Relaxed structures from a DFT study of SiI2N(CH3)2 adsorbed on Si-terminated C49-TiSi2(021) (axes a < c < b)

They can include metastable forms and reference structures, such as a clean host or a free molecule. Learned potentials proposed many of the starting structures, and made any amorphous part.

A slab (C2H6I2NSi61Ti30), relaxed in rev-vdW-DF2 with the first 50 atoms held:
102
Lattice="11.7086 0 0 -1.6479 11.592 0 0 0 25" pbc="T T F"
Si 1.822 2.099 6
Si 10.859 4.418 6
Si 8.188 6.736 6
Si 5.517 9.055 6
Si 2.845 11.373 6
Si 8.806 2.053 6.371
Si 6.135 4.371 6.371
Si 3.464 6.689 6.371
Si 0.793 9.008 6.371
Si 9.83 11.326 6.371
Ti 7.108 0.096 7.026
Ti 4.437 2.414 7.026
Ti 1.766 4.732 7.026
Ti -0.906 7.051 7.026
Ti 8.132 9.369 7.026
Ti 11.299 2.226 7.299
Ti 8.627 4.544 7.299
Ti 5.956 6.863 7.299
Ti 3.285 9.181 7.299
Ti 0.614 11.499 7.299
Si 9.6 0.269 7.954
Si 6.929 2.587 7.954
Si 4.258 4.906 7.954
Si 1.586 7.224 7.954
Si -1.085 9.543 7.954
Si 4.876 0.222 8.325
Si 2.205 2.541 8.325
Si -0.466 4.859 8.325
Si 8.571 7.177 8.325
Si 5.9 9.496 8.325
Si 0.732 0.844 9.162
Si 9.77 3.162 9.162
Si 7.098 5.481 9.162
Si 4.427 7.799 9.162
Si 1.756 10.117 9.162
Si 7.717 0.797 9.533
Si 5.045 3.115 9.533
Si 2.374 5.434 9.533
Si -0.297 7.752 9.533
Si 8.74 10.07 9.533
Ti 3.347 1.158 10.188
Ti 0.676 3.477 10.188
Ti 9.713 5.795 10.188
Ti 7.042 8.114 10.188
Ti 4.371 10.432 10.188
Ti 10.209 0.97 10.46
Ti 7.538 3.289 10.46
Ti 4.866 5.607 10.46
Ti 2.195 7.926 10.46
Ti -0.476 10.244 10.46
Si 5.84 1.335 11.131
Si 3.172 3.639 11.131
Si 0.505 5.98 11.131
Si 9.534 8.297 11.123
Si 6.869 10.605 11.126
Si 1.128 1.282 11.485
Si 10.134 3.601 11.492
Si 7.493 5.95 11.501
Si 4.838 8.27 11.508
Si 2.17 10.579 11.498
Si 8.678 1.911 12.319
Si 6.019 4.255 12.325
Si 3.364 6.584 12.326
Si 0.695 8.884 12.318
Si 9.728 11.191 12.32
Si 1.28 4.16 12.807
Si 10.265 6.506 12.802
Si 7.618 8.778 12.8
Si 4.968 11.082 12.772
Si 3.943 1.807 12.866
Ti 11.239 2.131 13.304
Ti 8.512 4.496 13.342
Ti 5.917 6.806 13.336
Ti 3.236 9.125 13.341
Ti 0.576 11.412 13.309
Ti 6.461 2.034 13.604
Ti 3.761 4.373 13.571
Ti 1.121 6.695 13.6
Ti 10.152 9.001 13.603
Ti 7.491 11.31 13.604
Si 10.978 4.58 14.104
Si 4.849 0.058 14.332
Si 1.999 2.283 14.316
Si 8.468 7.1 14.372
Si 5.826 9.407 14.365
Si 8.88 2.132 14.639
Si 3.629 6.835 14.642
Si 0.868 9.142 14.627
Si 9.926 11.418 14.638
Si 6.165 4.46 14.652
Si 2.914 4.31 15.885
N 2.186 2.574 16.289
I 0.406 5.688 16.274
H 4.236 1.969 16.372
H 0.084 2.767 16.586
H 3.05 0.688 16.761
C 3.285 1.758 16.882
C 0.96 2.345 17.091
H 0.804 1.262 17.21
H 3.381 2.005 17.95
H 1.085 2.805 18.084
I 3.782 5.142 18.114

A slab (C2H6I2NSi61Ti30), relaxed in rev-vdW-DF2 with the first 50 atoms held:
102
Lattice="11.7086 0 0 -1.6479 11.592 0 0 0 25" pbc="T T F"
Si 1.822 2.099 6
Si 10.859 4.418 6
Si 8.188 6.736 6
Si 5.517 9.055 6
Si 2.845 11.373 6
Si 8.806 2.053 6.371
Si 6.135 4.371 6.371
Si 3.464 6.689 6.371
Si 0.793 9.008 6.371
Si 9.83 11.326 6.371
Ti 7.108 0.096 7.026
Ti 4.437 2.414 7.026
Ti 1.766 4.732 7.026
Ti -0.906 7.051 7.026
Ti 8.132 9.369 7.026
Ti 11.299 2.226 7.299
Ti 8.627 4.544 7.299
Ti 5.956 6.863 7.299
Ti 3.285 9.181 7.299
Ti 0.614 11.499 7.299
Si 9.6 0.269 7.954
Si 6.929 2.587 7.954
Si 4.258 4.906 7.954
Si 1.586 7.224 7.954
Si -1.085 9.543 7.954
Si 4.876 0.222 8.325
Si 2.205 2.541 8.325
Si -0.466 4.859 8.325
Si 8.571 7.177 8.325
Si 5.9 9.496 8.325
Si 0.732 0.844 9.162
Si 9.77 3.162 9.162
Si 7.098 5.481 9.162
Si 4.427 7.799 9.162
Si 1.756 10.117 9.162
Si 7.717 0.797 9.533
Si 5.045 3.115 9.533
Si 2.374 5.434 9.533
Si -0.297 7.752 9.533
Si 8.74 10.07 9.533
Ti 3.347 1.158 10.188
Ti 0.676 3.477 10.188
Ti 9.713 5.795 10.188
Ti 7.042 8.114 10.188
Ti 4.371 10.432 10.188
Ti 10.209 0.97 10.46
Ti 7.538 3.289 10.46
Ti 4.866 5.607 10.46
Ti 2.195 7.926 10.46
Ti -0.476 10.244 10.46
Si 5.84 1.342 11.131
Si 3.165 3.66 11.129
Si 0.494 5.965 11.12
Si 9.546 8.287 11.127
Si 6.87 10.618 11.147
Si 1.146 1.318 11.512
Si 10.183 3.638 11.509
Si 7.502 5.951 11.512
Si 4.811 8.229 11.494
Si 2.164 10.594 11.513
Si 8.71 1.942 12.325
Si 6.026 4.252 12.324
Si 3.342 6.553 12.298
Si 9.738 11.21 12.324
Si 0.726 8.908 12.388
Si 3.91 1.848 12.783
Si 1.243 4.122 12.8
Si 10.274 6.444 12.801
Si 7.659 8.77 12.805
Si 4.944 11.142 12.82
Ti 11.24 2.161 13.328
Ti 8.568 4.481 13.317
Ti 5.892 6.777 13.348
Ti 0.576 11.459 13.338
Ti 3.247 9.139 13.355
Ti 1.101 6.642 13.53
Ti 6.453 2.058 13.612
Ti 3.763 4.395 13.608
Ti 10.156 8.986 13.597
Ti 7.501 11.328 13.648
Si 5.702 9.236 14.175
Si -0.551 4.744 14.348
Si 4.745 0.186 14.359
Si 2.122 2.443 14.363
Si 8.485 7.061 14.365
Si 8.888 2.188 14.63
Si 6.201 4.465 14.642
Si 9.954 11.427 14.632
Si 3.428 6.747 14.711
Si 0.758 9.03 14.783
Si 2.849 9.154 15.845
I 6.67 10.378 16.267
N 3.27 7.438 16.564
H 1.25 6.791 16.742
H 5.367 7.76 16.744
C 2.183 6.767 17.322
C 4.54 7.334 17.325
H 2.459 5.715 17.5
H 4.755 6.27 17.513
I 2.805 10.587 17.911
H 2.035 7.283 18.283
H 4.451 7.87 18.282

A slab (C2H6I2NSi61Ti30), relaxed in rev-vdW-DF2 with the first 50 atoms held:
102
Lattice="11.7086 0 0 -1.6479 11.592 0 0 0 25" pbc="T T F"
Si 1.822 2.099 6
Si 10.859 4.418 6
Si 8.188 6.736 6
Si 5.517 9.055 6
Si 2.845 11.373 6
Si 8.806 2.053 6.371
Si 6.135 4.371 6.371
Si 3.464 6.689 6.371
Si 0.793 9.008 6.371
Si 9.83 11.326 6.371
Ti 7.108 0.096 7.026
Ti 4.437 2.414 7.026
Ti 1.766 4.732 7.026
Ti -0.906 7.051 7.026
Ti 8.132 9.369 7.026
Ti 11.299 2.226 7.299
Ti 8.627 4.544 7.299
Ti 5.956 6.863 7.299
Ti 3.285 9.181 7.299
Ti 0.614 11.499 7.299
Si 9.6 0.269 7.954
Si 6.929 2.587 7.954
Si 4.258 4.906 7.954
Si 1.586 7.224 7.954
Si -1.085 9.543 7.954
Si 4.876 0.222 8.325
Si 2.205 2.541 8.325
Si -0.466 4.859 8.325
Si 8.571 7.177 8.325
Si 5.9 9.496 8.325
Si 0.732 0.844 9.162
Si 9.77 3.162 9.162
Si 7.098 5.481 9.162
Si 4.427 7.799 9.162
Si 1.756 10.117 9.162
Si 7.717 0.797 9.533
Si 5.045 3.115 9.533
Si 2.374 5.434 9.533
Si -0.297 7.752 9.533
Si 8.74 10.07 9.533
Ti 3.347 1.158 10.188
Ti 0.676 3.477 10.188
Ti 9.713 5.795 10.188
Ti 7.042 8.114 10.188
Ti 4.371 10.432 10.188
Ti 10.209 0.97 10.46
Ti 7.538 3.289 10.46
Ti 4.866 5.607 10.46
Ti 2.195 7.926 10.46
Ti -0.476 10.244 10.46
Si 5.848 1.338 11.14
Si 3.167 3.664 11.147
Si 0.505 5.97 11.138
Si 9.537 8.289 11.132
Si 6.864 10.61 11.134
Si 1.105 1.292 11.481
Si 10.174 3.636 11.503
Si 7.516 5.962 11.508
Si 4.839 8.27 11.505
Si 2.149 10.552 11.475
Si 8.7 1.944 12.32
Si 6.045 4.267 12.306
Si 3.371 6.574 12.319
Si 0.689 8.866 12.31
Si 9.706 11.198 12.313
Si 3.94 1.847 12.826
Si 10.296 6.463 12.814
Si 7.621 8.784 12.813
Si 4.998 11.098 12.816
Si 1.251 4.17 12.868
Ti 0.535 11.395 13.247
Ti 11.228 2.178 13.329
Ti 8.587 4.498 13.331
Ti 5.919 6.818 13.333
Ti 3.244 9.126 13.332
Ti 6.466 2.067 13.591
Ti 3.818 4.389 13.584
Ti 1.129 6.688 13.615
Ti 10.164 9.003 13.609
Ti 7.484 11.329 13.612
Si 4.657 0.019 14.239
Si 1.989 2.214 14.228
Si -0.569 4.773 14.379
Si 8.497 7.092 14.36
Si 5.82 9.4 14.37
Si 8.89 2.155 14.637
Si 6.259 4.488 14.609
Si 3.557 6.825 14.626
Si 0.889 9.12 14.632
Si 9.931 11.423 14.622
H 3.955 3.86 15.868
N 2.548 2.265 16.145
H 2.224 4.361 16.155
Si 3.928 0.901 16.271
C 3.02 3.652 16.428
H 0.944 1.032 16.849
H 0.621 2.793 16.849
C 1.378 2.018 17.047
H 3.275 3.774 17.493
I 5.718 1.926 17.714
I 1.415 10.648 17.746
H 1.707 2.069 18.095

A slab (C2H6I2NSi61Ti30), relaxed in rev-vdW-DF2 with the first 50 atoms held:
102
Lattice="11.7086 0 0 -1.6479 11.592 0 0 0 25" pbc="T T F"
Si 1.822 2.099 6
Si 10.859 4.418 6
Si 8.188 6.736 6
Si 5.517 9.055 6
Si 2.845 11.373 6
Si 8.806 2.053 6.371
Si 6.135 4.371 6.371
Si 3.464 6.689 6.371
Si 0.793 9.008 6.371
Si 9.83 11.326 6.371
Ti 7.108 0.096 7.026
Ti 4.437 2.414 7.026
Ti 1.766 4.732 7.026
Ti -0.906 7.051 7.026
Ti 8.132 9.369 7.026
Ti 11.299 2.226 7.299
Ti 8.627 4.544 7.299
Ti 5.956 6.863 7.299
Ti 3.285 9.181 7.299
Ti 0.614 11.499 7.299
Si 9.6 0.269 7.954
Si 6.929 2.587 7.954
Si 4.258 4.906 7.954
Si 1.586 7.224 7.954
Si -1.085 9.543 7.954
Si 4.876 0.222 8.325
Si 2.205 2.541 8.325
Si -0.466 4.859 8.325
Si 8.571 7.177 8.325
Si 5.9 9.496 8.325
Si 0.732 0.844 9.162
Si 9.77 3.162 9.162
Si 7.098 5.481 9.162
Si 4.427 7.799 9.162
Si 1.756 10.117 9.162
Si 7.717 0.797 9.533
Si 5.045 3.115 9.533
Si 2.374 5.434 9.533
Si -0.297 7.752 9.533
Si 8.74 10.07 9.533
Ti 3.347 1.158 10.188
Ti 0.676 3.477 10.188
Ti 9.713 5.795 10.188
Ti 7.042 8.114 10.188
Ti 4.371 10.432 10.188
Ti 10.209 0.97 10.46
Ti 7.538 3.289 10.46
Ti 4.866 5.607 10.46
Ti 2.195 7.926 10.46
Ti -0.476 10.244 10.46
Si 5.841 1.34 11.129
Si 3.174 3.653 11.131
Si 0.506 5.975 11.13
Si 6.865 10.614 11.129
Si 9.542 8.294 11.153
Si 1.146 1.321 11.513
Si 10.184 3.635 11.51
Si 7.485 5.923 11.487
Si 4.839 8.275 11.508
Si 2.169 10.598 11.51
Si 8.713 1.934 12.319
Si 6.028 4.249 12.324
Si 3.363 6.58 12.323
Si 0.701 8.9 12.315
Si 9.735 11.216 12.319
Si 3.924 1.824 12.807
Si 1.264 4.138 12.796
Si 4.939 11.117 12.783
Si 10.317 6.448 12.858
Si 7.608 8.804 12.851
Ti 11.247 2.174 13.337
Ti 8.578 4.461 13.317
Ti 5.885 6.797 13.314
Ti 3.246 9.128 13.329
Ti 0.568 11.449 13.337
Ti 6.458 2.05 13.609
Ti 3.789 4.365 13.613
Ti 1.118 6.684 13.611
Ti 10.18 9.021 13.612
Ti 7.477 11.316 13.615
Si 8.386 6.978 14.243
Si 5.76 9.434 14.344
Si 4.795 0.129 14.364
Si 2.127 2.443 14.365
Si -0.511 4.719 14.367
Si 8.882 2.139 14.636
Si 6.222 4.47 14.642
Si 3.548 6.782 14.64
Si 0.901 9.112 14.621
Si 9.907 11.433 14.63
Si 8.708 7.296 16.558
H -0.23 6.685 16.876
N 10.057 8.251 17.088
H 0.44 8.269 17.321
H 8.996 10.058 17.415
I 8.878 4.962 17.52
C -0.41 7.583 17.483
H -0.94 10.175 17.535
I 6.608 8.193 17.588
C 9.897 9.539 17.764
H -0.429 7.295 18.551
H 9.833 9.417 18.861

A slab (C2H6I2NSi61Ti30), relaxed in rev-vdW-DF2 with the first 50 atoms held:
102
Lattice="11.7086 0 0 -1.6479 11.592 0 0 0 25" pbc="T T F"
Si 1.822 2.099 6
Si 10.859 4.418 6
Si 8.188 6.736 6
Si 5.517 9.055 6
Si 2.845 11.373 6
Si 8.806 2.053 6.371
Si 6.135 4.371 6.371
Si 3.464 6.689 6.371
Si 0.793 9.008 6.371
Si 9.83 11.326 6.371
Ti 7.108 0.096 7.026
Ti 4.437 2.414 7.026
Ti 1.766 4.732 7.026
Ti -0.906 7.051 7.026
Ti 8.132 9.369 7.026
Ti 11.299 2.226 7.299
Ti 8.627 4.544 7.299
Ti 5.956 6.863 7.299
Ti 3.285 9.181 7.299
Ti 0.614 11.499 7.299
Si 9.6 0.269 7.954
Si 6.929 2.587 7.954
Si 4.258 4.906 7.954
Si 1.586 7.224 7.954
Si -1.085 9.543 7.954
Si 4.876 0.222 8.325
Si 2.205 2.541 8.325
Si -0.466 4.859 8.325
Si 8.571 7.177 8.325
Si 5.9 9.496 8.325
Si 0.732 0.844 9.162
Si 9.77 3.162 9.162
Si 7.098 5.481 9.162
Si 4.427 7.799 9.162
Si 1.756 10.117 9.162
Si 7.717 0.797 9.533
Si 5.045 3.115 9.533
Si 2.374 5.434 9.533
Si -0.297 7.752 9.533
Si 8.74 10.07 9.533
Ti 3.347 1.158 10.188
Ti 0.676 3.477 10.188
Ti 9.713 5.795 10.188
Ti 7.042 8.114 10.188
Ti 4.371 10.432 10.188
Ti 10.209 0.97 10.46
Ti 7.538 3.289 10.46
Ti 4.866 5.607 10.46
Ti 2.195 7.926 10.46
Ti -0.476 10.244 10.46
Si 5.853 1.333 11.125
Si 3.183 3.656 11.134
Si 0.496 5.99 11.14
Si 9.536 8.287 11.134
Si 6.862 10.606 11.133
Si 1.112 1.268 11.485
Si 10.131 3.604 11.476
Si 7.496 5.946 11.504
Si 4.84 8.269 11.504
Si 2.171 10.573 11.495
Si 8.677 1.923 12.324
Si 6.014 4.252 12.327
Si 3.364 6.575 12.315
Si 0.695 8.874 12.312
Si 9.706 11.17 12.315
Si 3.978 1.802 12.808
Si 1.256 4.195 12.787
Si 10.279 6.488 12.849
Si 7.611 8.776 12.804
Si 4.945 11.089 12.813
Ti 11.202 2.131 13.276
Ti 8.548 4.488 13.335
Ti 5.904 6.8 13.332
Ti 3.24 9.124 13.322
Ti 0.577 11.393 13.306
Ti 6.455 2.044 13.618
Ti 3.765 4.367 13.621
Ti 1.133 6.705 13.628
Ti 10.154 8.994 13.611
Ti 7.474 11.315 13.615
Si 1.944 2.232 14.04
Si 11.045 4.584 14.231
Si 4.797 0.095 14.375
Si 8.448 7.088 14.362
Si 5.812 9.394 14.368
Si 8.894 2.151 14.648
Si 6.227 4.471 14.638
Si 3.573 6.832 14.612
Si 0.88 9.122 14.622
Si 9.902 11.412 14.635
I 2.795 3.536 16.345
Si 0.375 4.705 16.304
H 10.334 6.76 16.559
N 0.688 6.322 16.866
H -0.39 8.119 17.137
C -0.548 7.032 17.235
H 2.737 6.249 17.403
C 1.798 6.712 17.733
H 1.926 7.806 17.678
I 10.902 3.335 18.058
H -0.847 6.798 18.273
H 1.61 6.436 18.788
